Relaxed crystal structures

CuCo3O6 (C2/m), relaxed in r2SCAN:
{"group": "C2/m", "cell": {"a": 4.811, "b": 8.407, "c": 6.343, "beta": 128.97}, "sites": [["Cu", "2d", 0, 0.5, 0.5], ["Co", "2a", 0, 0, 0], ["Co", "4g", 0, 0.3305, 0], ["O", "4i", 0.4968, 0, 0.1997], ["O", "8j", 0.4981, 0.3333, 0.1947]]}

Cu3GeO4 (R3m), relaxed in r2SCAN:
{"group": "R3m", "cell": {"a": 6.418, "c": 7.854}, "sites": [["Cu", "9b", 0.1402, 0.8598, 0], ["Ge", "3a", 0, 0, 0.6113], ["O", "3a", 0, 0, 0.3868], ["O", "9b", 0.1446, 0.8554, 0.7031]]}

Sr2LaCu3O6 (Cmcm), relaxed in r2SCAN:
{"group": "Cmcm", "cell": {"a": 10.702, "b": 16.182, "c": 3.999}, "sites": [["La", "4c", 0, 0.3316, 0.25], ["Sr", "8g", 0.334, 0.3363, 0.25], ["Cu", "4c", 0, 0.0615, 0.25], ["Cu", "8g", 0.3406, 0.0603, 0.25], ["O", "4c", 0, 0.1843, 0.25], ["O", "8g", 0.3458, 0.1825, 0.25], ["O", "4c", 0, 0.9426, 0.25], ["O", "8g", 0.3402, 0.9405, 0.25]]}

Cu2InO4 (R-3m), relaxed in r2SCAN:
{"group": "R-3m", "cell": {"a": 3.381, "c": 24.039}, "sites": [["In", "3a", 0, 0, 0], ["Cu", "6c", 0, 0, 0.2117], ["O", "6c", 0, 0, 0.291], ["O", "6c", 0, 0, 0.1298]]}

Cu2GaO4 (R-3m), relaxed in r2SCAN:
{"group": "R-3m", "cell": {"a": 3.202, "c": 24.395}, "sites": [["Ga", "3a", 0, 0, 0], ["Cu", "6c", 0, 0, 0.2158], ["O", "6c", 0, 0, 0.2953], ["O", "6c", 0, 0, 0.1299]]}

CaCu3O4 (Pm-3n), relaxed in r2SCANh:
{"group": "Pm-3n", "cell": {"a": 5.536}, "sites": [["Ca", "2a", 0, 0, 0], ["Cu", "6c", 0.25, 0, 0.5], ["O", "8e", 0.25, 0.25, 0.25]]}

NaCu3Co4O12 (Im-3), relaxed in r2SCANh:
{"group": "Im-3", "cell": {"a": 6.999}, "sites": [["Na", "2a", 0, 0, 0], ["Cu", "6b", 0, 0.5, 0.5], ["Co", "8c", 0.25, 0.25, 0.25], ["O", "24g", 0, 0.179, 0.3116]]}
